Relaxed surfaces of La2MgIrO6 (P21/c)

Miller indices refer to the conventional cell with roughly a = 5.6 Å, b = 5.6 Å, c = 9.7 Å, beta = 125.2°. A slab's termination, or an adsorbate's site, needn't be the most stable one. Unless it was free, the lattice is the bulk crystal's, which may come from another functional.

A (10-3) slab (16 Ir, 32 La, 16 Mg and 96 O atoms, net moment 0.8 μB), relaxed in r2SCAN with the first 64 atoms held:
160
Lattice="11.1858 0 0 0.0005 13.627 0 0 0 29.6737" pbc="T T F"
O 1.146 3.233 12.326
O 6.739 3.233 12.326
O 0.096 0.621 12.49
O 5.689 0.621 12.49
Mg 2.794 4.385 12.743
Mg 8.387 4.385 12.743
La 3.033 7.771 12.715
La 8.626 7.771 12.715
Ir 2.794 11.199 12.743
Ir 8.387 11.199 12.743
La 2.555 1 12.77
La 8.148 1 12.77
O 5.492 8.15 12.996
O 11.085 8.15 12.996
O 4.442 5.538 13.16
O 10.035 5.538 13.16
O 1.605 5.918 13.423
O 7.198 5.918 13.423
O 4.402 11.906 13.694
O 9.995 11.906 13.694
O 1.645 12.286 13.958
O 7.238 12.286 13.958
O 2.695 9.673 14.122
O 8.288 9.673 14.122
La 5.351 3.196 14.347
La 10.944 3.196 14.347
Ir 5.59 6.625 14.375
Ir 11.183 6.625 14.375
La 0.237 10.054 14.402
La 5.83 10.054 14.402
Mg 5.59 13.439 14.375
Mg 11.183 13.439 14.375
O 2.893 3.577 14.628
O 8.486 3.577 14.628
O 3.943 0.965 14.791
O 9.535 0.965 14.791
O 1.186 1.344 15.056
O 6.779 1.344 15.056
O 3.983 7.332 15.326
O 9.576 7.332 15.326
O 1.146 7.712 15.59
O 6.738 7.712 15.59
O 0.095 5.1 15.754
O 5.688 5.1 15.754
Ir 2.793 2.052 16.007
Ir 8.386 2.052 16.007
La 2.554 5.48 16.034
La 8.147 5.48 16.034
Mg 2.793 8.865 16.007
Mg 8.386 8.865 16.007
La 3.032 12.25 15.979
La 8.625 12.25 15.979
O 5.491 12.63 16.26
O 11.084 12.63 16.26
O 4.441 10.018 16.423
O 10.034 10.018 16.423
O 1.604 10.398 16.687
O 7.197 10.398 16.687
O 4.4 2.759 16.957
O 9.993 2.759 16.957
O 1.644 3.138 17.222
O 7.236 3.138 17.222
O 2.693 0.526 17.385
O 8.286 0.526 17.385
Mg 11.081 4.663 8.141
La 10.658 7.895 8.132
O 2.879 8.181 8.096
O 8.26 8.256 8.064
Mg 5.423 4.65 8.155
O 3.624 5.219 8.213
O 9.314 5.298 8.18
La 5.33 7.978 8.174
O 0.981 6.112 8.532
O 6.565 6.042 8.554
O 1.599 12.136 9.116
O 7.194 12.168 9.118
O 11.121 9.719 9.215
O 5.55 9.808 9.274
Ir 2.738 6.66 9.37
Ir 8.297 6.667 9.403
La 2.401 10.086 9.548
La 8.02 10.128 9.58
La 8.631 3.268 9.726
O 0.025 3.601 9.672
O 5.599 3.596 9.681
Mg 2.728 13.554 9.667
Mg 8.326 13.583 9.669
O 4.383 0.988 9.787
O 9.988 0.999 9.786
La 3.03 3.216 9.758
O 1.663 1.375 10.28
O 7.271 1.413 10.277
O 4.425 7.359 10.353
O 9.986 7.375 10.393
O 1.692 7.848 10.655
O 7.218 7.85 10.685
O 2.647 5.248 10.856
O 8.275 5.228 10.884
La 5.532 12.45 10.928
La 11.132 12.454 10.949
Ir 5.578 2.096 11.06
Ir 11.17 2.097 11.057
Mg 11.13 8.977 11.125
La 0.24 5.608 11.21
La 5.86 5.612 11.216
Mg 5.538 8.994 11.152
O 3.077 12.712 11.401
O 8.677 12.711 11.395
O 3.877 10.082 11.524
O 9.489 10.087 11.535
O 1.151 10.517 11.775
O 6.742 10.53 11.794
O 3.921 2.889 11.982
O 9.522 2.892 11.974
Mg 5.579 4.261 17.599
Mg 11.164 4.276 17.633
La 5.349 7.701 17.649
La 0.2 0.881 17.69
La 5.797 0.879 17.7
La 10.983 7.71 17.678
Ir 5.571 11.141 17.674
Ir 11.176 11.139 17.671
O 2.843 8.032 17.858
O 8.502 8.017 17.889
O 3.924 5.347 18.031
O 9.437 5.335 18.071
O 1.15 5.764 18.394
O 6.699 5.777 18.405
O 3.867 11.763 18.548
O 9.467 11.783 18.535
O 1.189 12.157 18.79
O 6.791 12.174 18.79
O 0.112 9.634 18.957
O 5.699 9.627 18.954
La 2.988 3.119 19.21
La 8.576 3.129 19.231
La 2.446 9.86 19.227
La 8.023 9.934 19.16
Mg 2.829 13.384 19.193
Mg 8.44 13.406 19.196
Ir 2.855 6.521 19.272
Ir 8.385 6.512 19.303
O 5.523 3.397 19.54
O 11.142 3.502 19.622
O 4.337 1.075 19.673
O 9.954 1.113 19.657
O 1.476 1.258 19.765
O 7.088 1.262 19.792
O 10.117 7.098 19.992
O 4.547 7.203 19.969
O 7.374 7.658 20.338
O 1.747 7.673 20.376
O 8.185 5.02 20.599
O 2.913 5.008 20.655
La 5.735 5.464 20.685
La 0.475 5.658 20.754
Ir 5.627 1.877 20.976
Ir 0.06 1.964 20.968
O 5.62 1.785 22.674
O 0.069 1.99 22.669
